Relaxed surfaces of SSc5Sb4 (R-3m)

Miller indices refer to the conventional cell with roughly a = 4.1 Å, c = 49.6 Å. A slab's termination, or an adsorbate's site, needn't be the most stable one. Unless it was free, the lattice is the bulk crystal's, which may come from another functional.

A (1 0 -1 10) slab (4 S, 16 Sb and 20 Sc atoms), relaxed in r2SCAN+rVV10 with the first 20 atoms held:
40
Lattice="4.0409 0 0 0 20.3205 0 0 0 23.7881" pbc="T T F"
Sb 0 12.4 10.348
Sc 2.02 14.479 10.315
Sb 0 8.23 10.422
Sc 2.02 10.312 10.388
Sc 2.02 1.973 10.535
Sb 0 4.055 10.5
Sc 2.02 6.142 10.461
S 0 16.303 10.461
Sc 2.02 18.127 10.607
Sb 0 20.205 10.575
Sb 2.02 14.409 13.213
Sc 0 16.488 13.181
Sc 0 8.151 13.327
Sb 2.02 10.239 13.288
Sc 0 12.321 13.253
S 2.02 18.312 13.327
Sb 2.02 1.894 13.44
Sc 0 3.982 13.401
Sb 2.02 6.064 13.366
Sc 0 20.136 13.473
Sb 2.02 10.414 7.301
Sb 2.02 6.183 7.398
Sb 2.02 2.01 7.471
Sb 2.02 18.195 7.516
Sc 0 8.274 7.597
Sc 0 12.486 7.618
Sc 0 4.093 7.674
S 2.02 14.381 7.664
Sc 0 20.277 7.766
Sc 0 16.218 7.955
Sc 2.02 18.397 15.833
Sc 2.02 14.337 16.022
Sc 2.02 10.201 16.114
S 0 20.233 16.124
Sc 2.02 1.807 16.171
Sc 2.02 6.02 16.191
Sb 0 12.283 16.317
Sb 0 16.42 16.272
Sb 0 8.111 16.39
Sb 0 3.88 16.487

A (10-17) slab (8 S, 32 Sb and 40 Sc atoms), relaxed in r2SCAN+rVV10:
80
Lattice="8.0817 0 0 -2.0204 18.5344 0 0 0 27.4663" pbc="T T F"
S 0.001 0.353 7.833
Sb 4.042 3.714 7.941
Sb 0 4.029 8.104
Sc 1.805 1.966 8.332
Sc 6.278 1.964 8.333
Sb 0.002 7.962 8.416
Sb 4.04 8.012 8.441
Sc 2.098 5.928 8.493
Sc 5.985 5.93 8.493
Sc 2 10.003 9.061
Sc 6.082 9.994 9.063
Sb -0.008 12.102 9.068
Sb 4.049 12.083 9.077
Sc 2.025 14.066 9.733
Sc 6.056 14.103 9.706
Sb 3.991 16.209 9.748
Sb 0.05 16.204 9.751
Sc 6.063 18.138 10.28
Sc 2.019 18.196 10.52
S 2.015 1.544 10.799
S 6.067 1.544 10.799
Sc 4.041 3.341 11.052
Sc 0 3.356 11.147
Sb 2.03 5.413 11.254
Sb 6.052 5.413 11.254
Sc 0 7.499 11.376
Sc 4.041 7.491 11.444
Sb 2.019 9.519 11.862
Sb 6.063 9.518 11.864
Sc 0.001 11.598 12.042
Sc 4.04 11.595 12.049
Sb 2.022 13.621 12.535
Sb 6.06 13.627 12.509
Sc -0.005 15.701 12.713
Sc 4.045 15.702 12.711
Sb 6.061 17.738 13.147
Sb 2.02 17.731 13.245
Sc 2.008 1.304 13.401
Sc 6.073 1.304 13.401
S 4.041 3.085 13.697
S 0 3.082 13.769
Sc 2.033 4.863 14.066
Sc 6.05 4.863 14.065
Sb 0 6.97 14.221
Sb 4.041 6.963 14.319
Sc 2.025 9.001 14.754
Sc 6.057 9 14.755
Sb -0.001 11.081 14.931
Sb 4.042 11.074 14.957
Sc 2.02 13.103 15.424
Sc 6.062 13.106 15.417
Sb 0.001 15.183 15.604
Sb 4.039 15.183 15.602
Sc 6.061 17.21 16.022
Sc 2.02 17.203 16.09
Sb 2.011 0.754 16.212
Sb 6.07 0.754 16.213
Sc 4.041 2.811 16.319
Sc 0 2.826 16.414
S 2.026 4.623 16.668
S 6.055 4.623 16.668
Sc 0.002 6.506 16.947
Sc 4.039 6.564 17.186
Sb 1.97 8.497 17.715
Sb 6.111 8.492 17.719
Sc -0.005 10.635 17.733
Sc 4.046 10.598 17.761
Sb 2.028 12.599 18.398
Sb 6.053 12.618 18.389
Sc 0.02 14.698 18.405
Sc 4.02 14.708 18.404
Sc 1.943 0.239 18.973
Sc 6.138 0.237 18.974
Sb 6.063 16.689 19.026
Sc 2.236 4.201 19.134
Sc 5.844 4.203 19.134
Sb 2.018 16.74 19.051
Sb 4.041 2.138 19.362
Sb -0.001 2.453 19.525
S 4.039 5.814 19.633

A (1 0 -1 13) slab (8 S, 32 Sb and 40 Sc atoms), relaxed in r2SCAN+rVV10 with the first 30 atoms held:
80
Lattice="8.0817 0 0 -2.0204 22.5125 0 0 0 25.2458" pbc="T T F"
Sc 2.02 18.918 10.726
Sc 6.061 18.918 10.726
Sb 0 16.858 11.025
Sb 4.041 16.858 11.025
Sc 2.02 14.792 11.33
Sc 6.061 14.792 11.33
Sb 0 12.727 11.634
Sb 4.041 12.727 11.634
Sc 2.02 10.666 11.934
Sc 6.061 10.666 11.934
Sb 0 8.6 12.239
Sb 4.041 8.6 12.239
Sc 2.02 6.542 12.535
Sc 6.061 6.542 12.535
S 0 4.715 12.623
S 4.041 4.715 12.623
Sc 2.02 2.887 12.71
Sc 6.061 2.887 12.71
Sb 0 0.829 13.007
Sb 4.041 0.829 13.007
Sc 0 21.275 13.312
Sc 4.041 21.275 13.312
Sb 2.02 19.215 13.612
Sb 6.061 19.215 13.612
Sc 0 17.149 13.916
Sc 4.041 17.149 13.916
Sb 2.02 15.084 14.22
Sb 6.061 15.084 14.22
Sc 0 13.023 14.52
Sc 4.041 13.023 14.52
S 6.062 22.219 7.515
Sb 2.021 18.631 7.621
Sb 6.061 18.291 7.675
Sc -0.276 20.42 7.778
Sc 4.317 20.421 7.778
Sc 0.079 16.4 8.25
Sc 3.961 16.399 8.247
Sb 2.02 14.321 8.268
Sb 6.061 14.384 8.289
Sc -0.02 12.336 8.84
Sc 4.061 12.339 8.839
Sb 2.02 10.28 8.894
Sb 6.061 10.264 8.889
Sc 0.005 8.279 9.441
Sc 4.036 8.282 9.443
Sb 2.014 6.212 9.454
Sb 6.068 6.216 9.456
Sc 0.001 0.549 10.018
S 2.03 2.484 10.079
S 6.051 2.485 10.079
Sc -0.001 4.296 10.145
Sc 4.042 4.331 10.147
Sc 4.041 0.791 10.303
Sb 0.058 21.062 10.448
Sb 3.984 21.062 10.449
Sb 1.963 10.88 14.798
Sb 6.119 10.88 14.797
Sc 0 8.638 14.942
Sc -0.001 5.098 15.099
Sc 4.042 5.133 15.101
S 2.01 6.945 15.167
S 6.072 6.944 15.167
Sc 4.04 8.88 15.228
Sc 0.005 1.147 15.803
Sc 4.036 1.15 15.805
Sb 2.027 3.217 15.792
Sb 6.054 3.213 15.79
Sc 2.041 19.605 16.406
Sc 6.041 19.603 16.407
Sb 0 21.661 16.352
Sb 4.041 21.677 16.357
Sc 1.941 15.541 16.996
Sc 6.141 15.543 16.998
Sb 0 17.62 16.978
Sb 4.041 17.557 16.957
Sc 2.296 11.522 17.468
Sc 5.785 11.52 17.467
Sb 0 13.31 17.625
Sb 4.041 13.651 17.571
S 4.04 9.723 17.731

A (10-17) slab (4 S, 16 Sb and 20 Sc atoms), relaxed in r2SCAN+rVV10 with the first 16 atoms held:
40
Lattice="4.0409 0 0 -2.0204 18.5344 0 0 0 27.0402" pbc="T T F"
Sb 2.02 5.38 11.307
Sc 0 7.449 11.591
Sb 2.02 9.511 11.878
Sc 0 11.58 12.162
Sb 2.02 13.648 12.447
Sc 0 15.71 12.734
Sb 2.02 17.78 13.018
Sc 2.02 1.304 13.307
S 0 3.083 13.733
Sc 2.02 4.863 14.159
Sb 0 6.921 14.448
Sc 2.02 8.991 14.732
Sb 0 11.053 15.02
Sc 2.02 13.122 15.304
Sb 0 15.19 15.588
Sc 2.02 17.252 15.876
S 0 0.371 7.8
Sb 0 3.939 8.045
Sc 2.02 1.853 8.176
Sc 2.02 5.913 8.537
Sb 0 7.974 8.572
Sc 2.02 9.963 9.086
Sb 0 12.037 9.133
Sc 2.02 14.029 9.655
Sb 0 16.102 9.75
Sc 2.02 18.099 10.136
S 2.02 1.562 10.701
Sc 0 3.373 11.039
Sb 2.02 0.778 16.138
Sc 0 2.837 16.416
S 2.02 4.604 16.68
Sc 0 6.439 17.171
Sc 0 10.584 17.821
Sb 2.02 8.419 17.85
Sb 2.02 12.629 18.331
Sc 0 14.739 18.38
Sc 2.02 0.318 18.913
Sb 2.02 16.785 18.908
Sc 2.02 4.316 19.126
Sb 0 2.393 19.479

A (10-14) slab (4 S, 16 Sb and 20 Sc atoms), relaxed in r2SCAN+rVV10:
40
Lattice="4.0409 0 0 0 17.2807 0 0 0 30.2625" pbc="T T F"
Sb 2.02 0.962 7.94
Sc 0 16.447 8.269
Sc 0 2.874 8.903
Sb 2.02 4.865 9.158
Sc 0 6.724 10.144
Sb 2.02 8.761 10.486
S 0 15.521 10.451
Sc 2.02 17.117 11.053
Sb 0 1.845 11.524
Sc 0 10.584 11.511
Sb 2.02 12.627 11.903
Sc 2.02 3.852 12.033
Sb 0 5.75 12.811
Sc 0 14.507 12.823
Sc 2.02 7.749 13.341
S 2.02 16.307 13.522
Sc 0 0.744 14.219
Sb 0 9.64 14.181
Sb 2.02 2.769 14.74
Sc 2.02 11.654 14.703
Sb 0 13.566 15.522
Sc 0 4.681 15.559
Sc 2.02 15.592 16.044
Sb 2.02 6.696 16.081
S 0 0.028 16.74
Sc 0 8.586 16.922
Sc 2.02 1.829 17.44
Sb 2.02 10.586 17.452
Sc 0 12.484 18.23
Sb 0 3.709 18.359
Sb 2.02 14.491 18.739
Sc 2.02 5.752 18.752
Sc 0 16.5 19.209
S 2.02 0.815 19.812
Sb 0 7.575 19.776
Sc 2.02 9.612 20.118
Sb 0 11.471 21.105
Sc 2.02 13.462 21.359
Sc 2.02 17.169 21.993
Sb 0 15.373 22.323
